Relaxed surfaces of MgCoGe (P4/nmm)

Miller indices refer to the conventional cell with roughly a = 3.9 Å, c = 6.0 Å. A slab's termination, or an adsorbate's site, needn't be the most stable one. Unless it was free, the lattice is the bulk crystal's, which may come from another functional.

A (001) slab (4 Co, 4 Ge and 4 Mg atoms), relaxed in RPBE:
12
Lattice="3.9257 0 0 0 3.9257 0 0 0 24.5598" pbc="T T F"
Mg 2.944 2.944 7.29
Ge 0.981 0.981 7.733
Co 2.944 0.981 9.177
Co 0.981 2.944 9.177
Ge 2.944 2.944 10.573
Mg 0.981 0.981 11.161
Mg 2.944 2.944 13.399
Ge 0.981 0.981 13.987
Co 2.944 0.981 15.383
Co 0.981 2.944 15.383
Ge 2.944 2.944 16.827
Mg 0.981 0.981 17.27

A (001) slab with H added as an adsorbate (8 Co, 8 Ge, 1 H and 8 Mg atoms), relaxed in RPBE with the first 16 atoms held:
25
Lattice="3.9257 3.9257 0 -3.9257 3.9257 0 0 0 24.5598" pbc="T T F"
Mg -0.981 2.944 6.04
Mg 2.944 2.944 6.04
Ge 0.981 0.981 6.483
Ge 0.981 4.907 6.483
Co -0.981 0.981 7.927
Co -2.944 2.944 7.927
Co 0.981 2.944 7.927
Co -0.981 4.907 7.927
Ge -0.981 2.944 9.323
Ge 2.944 2.944 9.323
Mg 0.981 0.981 9.911
Mg 0.981 4.907 9.911
Mg -0.981 2.944 12.149
Mg 2.944 2.944 12.149
Ge 0.981 0.981 12.737
Ge 0.981 4.907 12.737
Co 0.992 2.944 14.154
Co -0.981 4.918 14.154
Co 2.944 4.896 14.155
Co 0.97 6.87 14.155
Ge 2.944 2.944 15.54
Ge -0.981 2.944 15.589
Mg 0.982 0.982 15.971
Mg 0.981 4.907 15.971
H 2.941 2.941 17.179

A (001) slab with H added as an adsorbate (8 Co, 8 Ge, 1 H and 8 Mg atoms), relaxed in RPBE with the first 16 atoms held:
25
Lattice="3.9257 3.9257 0 -3.9257 3.9257 0 0 0 24.5598" pbc="T T F"
Mg -0.981 2.944 6.04
Mg 2.944 2.944 6.04
Ge 0.981 0.981 6.483
Ge 0.981 4.907 6.483
Co -0.981 0.981 7.927
Co -2.944 2.944 7.927
Co 0.981 2.944 7.927
Co -0.981 4.907 7.927
Ge -0.981 2.944 9.323
Ge 2.944 2.944 9.323
Mg 0.981 0.981 9.911
Mg 0.981 4.907 9.911
Mg -0.981 2.944 12.149
Mg 2.944 2.944 12.149
Ge 0.981 0.981 12.737
Ge 0.981 4.907 12.737
Co -0.971 0.981 14.126
Co 0.981 2.934 14.126
Co -2.944 2.955 14.126
Co -0.992 4.907 14.126
Ge -0.981 2.944 15.483
Ge 2.944 2.944 15.483
Mg 0.981 4.907 16.014
Mg 0.981 0.981 16.285
H 0.981 0.981 18.029

A (001) slab with N added as an adsorbate (8 Co, 8 Ge, 8 Mg and 1 N atoms), relaxed in RPBE with the first 16 atoms held:
25
Lattice="3.9257 3.9257 0 -3.9257 3.9257 0 0 0 24.5598" pbc="T T F"
Mg -0.981 2.944 6.04
Mg 2.944 2.944 6.04
Ge 0.981 0.981 6.483
Ge 0.981 4.907 6.483
Co -0.981 0.981 7.927
Co -2.944 2.944 7.927
Co 0.981 2.944 7.927
Co -0.981 4.907 7.927
Ge -0.981 2.944 9.323
Ge 2.944 2.944 9.323
Mg 0.981 0.981 9.911
Mg 0.981 4.907 9.911
Mg -0.981 2.944 12.149
Mg 2.944 2.944 12.149
Ge 0.981 0.981 12.737
Ge 0.981 4.907 12.737
Co -0.98 0.993 14.14
Co 0.978 2.944 14.058
Co -0.98 4.895 14.14
Co -2.873 2.944 14.184
Ge -0.922 6.87 15.414
Ge -0.976 2.944 15.524
Mg 0.977 1.116 16.148
Mg 0.977 4.772 16.148
N 0.316 2.944 16.866
